Relaxed structures from a DFT study of these cases:
- solid Mg(C6H13N)(C5H5)2 (C6H13N has SMILES NC1CCCCC1); molecular crystal, 8 formula units per primitive cell
- gaseous Mg(C6H13N)(C5H5)2 (C6H13N has SMILES NC1CCCCC1); 8 formula units per primitive cell

They can include metastable forms, forms that only their symmetry keeps from distorting, and reference structures, such as a clean host or a free molecule. Many lattices were held, and may come from another functional.

The crystal (Mg(C6H13N)(C5H5)2), relaxed in rev-vdW-DF2 with the lattice free:
{"group": "P2_1/c", "cell": {"a": 10.655, "b": 19.212, "c": 14.072, "beta": 90.94}, "sites": [["C", "4e", 0.025, 0.6795, 0.5997], ["C", "4e", 0.0283, 0.2242, 0.6118], ["C", "4e", 0.0298, 0.031, 0.8634], ["C", "4e", 0.0557, 0.1055, 0.6047], ["C", "4e", 0.0678, 0.621, 0.9289], ["C", "4e", 0.085, 0.6942, 0.9236], ["C", "4e", 0.1055, 0.5582, 0.6368], ["C", "4e", 0.1092, 0.1518, 0.9012], ["C", "4e", 0.11, 0.6353, 0.6646], ["C", "4e", 0.1145, 0.0748, 0.9289], ["C", "4e", 0.1153, 0.1691, 0.6293], ["C", "4e", 0.1603, 0.1253, 0.2847], ["C", "4e", 0.169, 0.081, 0.3655], ["C", "4e", 0.2077, 0.6417, 0.2679], ["C", "4e", 0.2106, 0.6054, 0.1804], ["C", "4e", 0.2394, 0.1833, 0.3006], ["C", "4e", 0.2568, 0.1118, 0.4311], ["C", "4e", 0.2815, 0.7038, 0.2578], ["C", "4e", 0.286, 0.6437, 0.117], ["C", "4e", 0.298, 0.1759, 0.3914], ["C", "4e", 0.3307, 0.7039, 0.1643], ["C", "4e", 0.3834, 0.6485, 0.4888], ["C", "4e", 0.4037, 0.6238, 0.8345], ["C", "4e", 0.4055, 0.0433, 0.7675], ["C", "4e", 0.4178, 0.1711, 0.0648], ["C", "4e", 0.4233, 0.5461, 0.8532], ["C", "4e", 0.4245, 0.1211, 0.7862], ["C", "4e", 0.4302, 0.0979, 0.0546], ["C", "4e", 0.4463, 0.5837, 0.4776], ["C", "4e", 0.4672, 0.7023, 0.4628], ["C", "4e", 0.4726, 0.5093, 0.7647], ["C", "4e", 0.4751, 0.1582, 0.6985], ["H", "4e", 0.0062, 0.2437, 0.3018], ["H", "4e", 0.033, 0.5243, 0.385], ["H", "4e", 0.0456, 0.2205, 0.1241], ["H", "4e", 0.0614, 0.6779, 0.5264], ["H", "4e", 0.0658, 0.0334, 0.7901], ["H", "4e", 0.079, 0.6414, 0.7388], ["H", "4e", 0.084, 0.069, 0.0033], ["H", "4e", 0.098, 0.0539, 0.6083], ["H", "4e", 0.0994, 0.1165, 0.2227], ["H", "4e", 0.1167, 0.7286, 0.1331], ["H", "4e", 0.1223, 0.0308, 0.3735], ["H", "4e", 0.1375, 0.5831, 0.9533], ["H", "4e", 0.1452, 0.5513, 0.565], ["H", "4e", 0.1463, 0.1583, 0.8288], ["H", "4e", 0.1507, 0.6284, 0.3291], ["H", "4e", 0.1636, 0.5561, 0.1653], ["H", "4e", 0.165, 0.5274, 0.6863], ["H", "4e", 0.1696, 0.7224, 0.9451], ["H", "4e", 0.1697, 0.1831, 0.9495], ["H", "4e", 0.207, 0.6554, 0.6618], ["H", "4e", 0.2114, 0.175, 0.6557], ["H", "4e", 0.2124, 0.0563, 0.927], ["H", "4e", 0.2497, 0.2279, 0.2535], ["H", "4e", 0.2847, 0.747, 0.308], ["H", "4e", 0.2874, 0.6555, 0.5126], ["H", "4e", 0.2898, 0.0891, 0.498], ["H", "4e", 0.3087, 0.6283, 0.0446], ["H", "4e", 0.3295, 0.6303, 0.7794], ["H", "4e", 0.3324, 0.0356, 0.7115], ["H", "4e", 0.3344, 0.1985, 0.0887], ["H", "4e", 0.3353, 0.5213, 0.8755], ["H", "4e", 0.3358, 0.145, 0.8087], ["H", "4e", 0.3578, 0.0598, 0.0709], ["H", "4e", 0.365, 0.2121, 0.4239], ["H", "4e", 0.3684, 0.6495, 0.8989], ["H", "4e", 0.3714, 0.0171, 0.8322], ["H", "4e", 0.391, 0.7439, 0.1346], ["H", "4e", 0.4016, 0.5146, 0.7067], ["H", "4e", 0.4048, 0.1559, 0.6396], ["H", "4e", 0.4058, 0.0886, 0.2994], ["H", "4e", 0.4072, 0.5326, 0.4927], ["H", "4e", 0.4469, 0.7421, 0.963], ["H", "4e", 0.4516, 0.5737, 0.1604], ["H", "4e", 0.4905, 0.2138, 0.7142], ["H", "4e", 0.4914, 0.1279, 0.8465], ["H", "4e", 0.4929, 0.5389, 0.9121], ["Mg", "4e", 0.0737, 0.1722, 0.4568], ["Mg", "4e", 0.425, 0.6298, 0.3233], ["N", "4e", 0.0248, 0.7459, 0.1293], ["N", "4e", 0.4905, 0.0667, 0.2809]]}

A free molecule (16 C, 23 H, 1 Mg and 1 N atoms), relaxed in rev-vdW-DF2:
41
pbc="F F F"
H 0.305 2.698 -2.711
H 2.675 3.027 -1.473
H -1.641 2.838 -0.854
H -3.037 -3.489 -2.014
H -2.623 -1.96 -2.807
H -0.794 -3.614 -3.159
H -0.655 -3.87 -1.414
H -3.517 -1.513 -0.526
H -2.308 -2.59 0.188
H 1.126 -2.31 -2.192
H -0.095 -1.23 -2.9
H -1.724 0.029 -1.33
H -1.595 -0.211 0.421
H 0.185 -1.91 0.077
H 2.194 3.524 1.133
H -0.492 3.414 1.516
H 1.581 2.31 3.894
H -0.823 1.092 3.718
H 3.441 0.638 2.871
H -0.452 -1.333 2.586
H 2.186 -1.611 2.056
H 0.657 0.661 -1.329
H 1.83 -0.385 -0.843
C 0.452 2.851 -1.641
C 1.696 3.021 -0.993
C -0.57 2.922 -0.669
C -2.341 -2.635 -1.977
C -0.901 -3.114 -2.183
C -2.488 -1.887 -0.648
C 0.088 -1.949 -2.078
C -1.496 -0.724 -0.552
C -0.061 -1.21 -0.744
C 1.457 3.213 0.391
C 0.03 3.151 0.595
C 1.393 1.323 3.475
C 0.127 0.686 3.375
C 2.371 0.448 2.926
C 0.323 -0.589 2.771
C 1.709 -0.738 2.499
N 0.879 -0.065 -0.624
Mg 0.907 1.093 1.166

A free molecule (16 C, 23 H, 1 Mg and 1 N atoms), relaxed in rev-vdW-DF2:
41
pbc="F F F"
H -3.248 3.111 0.439
H -2.1 2.014 -1.747
H -1.291 4.185 1.961
H 2.783 -2.524 -3.373
H 2.369 -3.151 -1.769
H 0.465 -3.515 -3.332
H 0.434 -1.793 -3.736
H 3.431 -0.91 -1.55
H 2.237 -0.207 -2.651
H -1.338 -2.309 -2.062
H -0.129 -3.004 -0.96
H 1.643 -1.446 0.108
H 1.622 0.282 -0.285
H -0.234 -0.085 -1.895
H 0.569 2.418 -1.579
H 1.066 3.757 0.715
H -2.006 1.597 3.462
H -2.645 -1.012 3.234
H 0.692 1.812 3.241
H -0.359 -2.411 2.962
H 1.689 -0.664 2.865
H -0.705 -1.219 0.808
H -1.883 -0.761 -0.245
C -2.182 3.086 0.221
C -1.576 2.511 -0.931
C -1.152 3.663 1.016
C 2.121 -2.364 -2.506
C 0.655 -2.509 -2.923
C 2.384 -0.99 -1.883
C -0.283 -2.236 -1.743
C 1.441 -0.723 -0.705
C -0.02 -0.857 -1.131
C -0.174 2.717 -0.84
C 0.088 3.43 0.365
C -1.322 0.787 3.204
C -1.642 -0.593 3.154
C 0.112 0.902 3.084
C -0.441 -1.325 3.014
C 0.634 -0.411 2.961
N -0.91 -0.573 0.025
Mg -0.797 1.318 1.004
